Relaxed structures from a DFT study of gaseous Al(allyl)Me2; name: (allyl)dimethylaluminium

They can include metastable forms and fragments. An ion may have rearranged or come apart. Learned potentials proposed many of the starting structures.

The cation of Al(allyl)Me2 (1 Al, 5 C and 11 H atoms, charge +1, doublet), relaxed in ωB97X-D3(BJ):
17
pbc="F F F"
Al -0.072 -0.307 -0.651
C 0.335 -0.471 1.867
C 0.684 0.757 1.286
C -0.243 1.723 0.868
H -0.704 -0.703 2.125
H 1.109 -1.188 2.158
H 1.748 0.956 1.108
H 0.096 2.659 0.414
H -1.314 1.608 1.07
C 1.541 -0.332 -1.683
H 1.924 0.687 -1.862
H 1.375 -0.804 -2.665
H 2.338 -0.896 -1.171
C -1.917 -0.831 -0.689
H -2.486 -0.589 0.221
H -2.424 -0.348 -1.542
H -1.99 -1.92 -0.854

The anion of Al(allyl)Me2 (1 Al, 5 C and 11 H atoms, charge -1, doublet), relaxed in ωB97X-D3(BJ):
17
pbc="F F F"
Al 0.133 -0.238 -0.122
C 0.239 1.798 -0.274
C -0.978 1.652 0.595
C -1.766 0.42 0.253
H 1.026 2.46 0.124
H 0 2.097 -1.315
H -0.837 1.858 1.668
H -2.317 0.504 -0.706
H -2.455 0.068 1.039
C 1.082 -1.019 1.465
H 0.744 -2.051 1.68
H 0.911 -0.42 2.379
H 2.177 -1.068 1.304
C 0.459 -1.345 -1.773
H 1.537 -1.399 -2.019
H 0.103 -2.385 -1.641
H -0.06 -0.93 -2.658
